Relaxed surfaces of RhRuP (Pnma)

Miller indices refer to the conventional cell with roughly a = 6.0 Å, b = 3.8 Å, c = 6.8 Å. A slab's termination, or an adsorbate's site, needn't be the most stable one. Unless it was free, the lattice is the bulk crystal's, which may come from another functional.

A (001) slab with H added as an adsorbate (HP16Rh16Ru16), relaxed in RPBE with the first 36 atoms held:
49
Lattice="3.899 6.1506 0 -3.899 6.1506 0 0 0 26.8823" pbc="T T F"
Rh 0.975 3.025 6.097
Rh 0.975 9.175 6.097
P -0.975 7.589 6.284
P 2.924 7.589 6.284
Ru -0.975 5.227 6.638
Ru 2.924 5.227 6.638
Ru -2.924 6.993 7.599
Ru 0.975 6.993 7.599
P -2.924 4.661 7.715
P 0.975 4.661 7.715
Rh -0.975 2.803 8.175
Rh -0.975 8.954 8.175
Rh -0.975 6.012 9.381
Rh 2.924 6.012 9.381
P 0.975 1.703 9.71
P 0.975 7.854 9.71
Ru 0.975 4.035 9.943
Ru 0.975 10.185 9.943
Ru -0.975 2.277 10.985
Ru -0.975 8.428 10.985
P -0.975 4.597 11.237
P -0.975 10.747 11.237
Rh -2.924 6.439 11.559
Rh 0.975 6.439 11.559
Rh 0.975 3.364 12.823
Rh 0.975 9.515 12.823
P -0.975 7.672 13.145
P 2.924 7.672 13.145
Ru -0.975 5.352 13.397
Ru 2.924 5.352 13.397
Ru -2.924 7.11 14.439
Ru 0.975 7.11 14.439
P -2.924 4.778 14.673
P 0.975 4.778 14.673
Rh -0.975 2.937 15.001
Rh -0.975 9.087 15.001
Rh -0.978 5.885 16.202
Rh 2.941 5.888 16.197
P 0.997 7.791 16.623
P 0.946 1.629 16.659
Ru 0.979 3.961 16.825
Ru 0.983 10.098 16.793
Ru -0.973 8.292 17.721
Ru -0.987 2.174 17.809
P -0.971 4.541 18.114
P -0.958 10.644 18.079
Rh -2.913 6.135 18.279
Rh 0.999 6.236 18.302
H 2.162 7.366 19.122

A (001) slab with H added as an adsorbate (HP16Rh16Ru16), relaxed in RPBE with the first 36 atoms held:
49
Lattice="3.899 6.1506 0 -3.899 6.1506 0 0 0 26.8823" pbc="T T F"
Rh 0.975 3.025 6.097
Rh 0.975 9.175 6.097
P -0.975 7.589 6.284
P 2.924 7.589 6.284
Ru -0.975 5.227 6.638
Ru 2.924 5.227 6.638
Ru -2.924 6.993 7.599
Ru 0.975 6.993 7.599
P -2.924 4.661 7.715
P 0.975 4.661 7.715
Rh -0.975 2.803 8.175
Rh -0.975 8.954 8.175
Rh -0.975 6.012 9.381
Rh 2.924 6.012 9.381
P 0.975 1.703 9.71
P 0.975 7.854 9.71
Ru 0.975 4.035 9.943
Ru 0.975 10.185 9.943
Ru -0.975 2.277 10.985
Ru -0.975 8.428 10.985
P -0.975 4.597 11.237
P -0.975 10.747 11.237
Rh -2.924 6.439 11.559
Rh 0.975 6.439 11.559
Rh 0.975 3.364 12.823
Rh 0.975 9.515 12.823
P -0.975 7.672 13.145
P 2.924 7.672 13.145
Ru -0.975 5.352 13.397
Ru 2.924 5.352 13.397
Ru -2.924 7.11 14.439
Ru 0.975 7.11 14.439
P -2.924 4.778 14.673
P 0.975 4.778 14.673
Rh -0.975 2.937 15.001
Rh -0.975 9.087 15.001
Rh -0.975 5.871 16.184
Rh 2.924 5.876 16.212
P 1.005 1.623 16.647
P 0.945 7.773 16.647
Ru 0.985 3.946 16.81
Ru 0.965 10.097 16.81
Ru -0.975 2.128 17.717
Ru -0.975 8.3 17.813
P -0.975 4.47 18.067
P -0.975 10.683 18.129
Rh -2.88 6.166 18.295
Rh 0.93 6.166 18.295
H -0.975 7.305 19.177

A (001) slab with OH added as an adsorbate (HOP16Rh16Ru16), relaxed in RPBE with the first 36 atoms held:
50
Lattice="3.899 6.1506 0 -3.899 6.1506 0 0 0 26.8823" pbc="T T F"
Rh 0.975 3.025 6.097
Rh 0.975 9.175 6.097
P -0.975 7.589 6.284
P 2.924 7.589 6.284
Ru -0.975 5.227 6.638
Ru 2.924 5.227 6.638
Ru -2.924 6.993 7.599
Ru 0.975 6.993 7.599
P -2.924 4.661 7.715
P 0.975 4.661 7.715
Rh -0.975 2.803 8.175
Rh -0.975 8.954 8.175
Rh -0.975 6.012 9.381
Rh 2.924 6.012 9.381
P 0.975 1.703 9.71
P 0.975 7.854 9.71
Ru 0.975 4.035 9.943
Ru 0.975 10.185 9.943
Ru -0.975 2.277 10.985
Ru -0.975 8.428 10.985
P -0.975 4.597 11.237
P -0.975 10.747 11.237
Rh -2.924 6.439 11.559
Rh 0.975 6.439 11.559
Rh 0.975 3.364 12.823
Rh 0.975 9.515 12.823
P -0.975 7.672 13.145
P 2.924 7.672 13.145
Ru -0.975 5.352 13.397
Ru 2.924 5.352 13.397
Ru -2.924 7.11 14.439
Ru 0.975 7.11 14.439
P -2.924 4.778 14.673
P 0.975 4.778 14.673
Rh -0.975 2.937 15.001
Rh -0.975 9.087 15.001
Rh -0.999 5.898 16.207
Rh 2.917 5.959 16.206
P 1.047 1.685 16.633
P 0.982 7.857 16.58
Ru 0.993 4.011 16.842
Ru 0.96 10.145 16.802
Ru -0.949 2.197 17.705
Ru -0.935 8.376 17.841
P -0.986 4.524 18.091
P 2.919 4.637 18.118
Rh -2.958 6.204 18.264
Rh 1.076 6.347 18.31
O -0.252 7.494 19.63
H 0.279 8.152 20.115

A (001) slab with OH added as an adsorbate (HOP16Rh16Ru16), relaxed in RPBE with the first 36 atoms held:
50
Lattice="3.899 6.1506 0 -3.899 6.1506 0 0 0 26.8823" pbc="T T F"
Rh 0.975 3.025 6.097
Rh 0.975 9.175 6.097
P -0.975 7.589 6.284
P 2.924 7.589 6.284
Ru -0.975 5.227 6.638
Ru 2.924 5.227 6.638
Ru -2.924 6.993 7.599
Ru 0.975 6.993 7.599
P -2.924 4.661 7.715
P 0.975 4.661 7.715
Rh -0.975 2.803 8.175
Rh -0.975 8.954 8.175
Rh -0.975 6.012 9.381
Rh 2.924 6.012 9.381
P 0.975 1.703 9.71
P 0.975 7.854 9.71
Ru 0.975 4.035 9.943
Ru 0.975 10.185 9.943
Ru -0.975 2.277 10.985
Ru -0.975 8.428 10.985
P -0.975 4.597 11.237
P -0.975 10.747 11.237
Rh -2.924 6.439 11.559
Rh 0.975 6.439 11.559
Rh 0.975 3.364 12.823
Rh 0.975 9.515 12.823
P -0.975 7.672 13.145
P 2.924 7.672 13.145
Ru -0.975 5.352 13.397
Ru 2.924 5.352 13.397
Ru -2.924 7.11 14.439
Ru 0.975 7.11 14.439
P -2.924 4.778 14.673
P 0.975 4.778 14.673
Rh -0.975 2.937 15.001
Rh -0.975 9.087 15.001
Rh -0.975 5.884 16.191
Rh 2.924 5.986 16.232
P 1.008 1.708 16.602
P 0.941 7.859 16.602
Ru 1.011 4.012 16.829
Ru 0.939 10.162 16.829
Ru -0.975 2.21 17.715
Ru -0.975 8.374 17.841
P -0.975 4.516 18.078
P 2.924 4.652 18.143
Rh -2.945 6.288 18.281
Rh 0.996 6.288 18.281
O -0.975 7.351 19.614
H -0.975 7.961 20.374
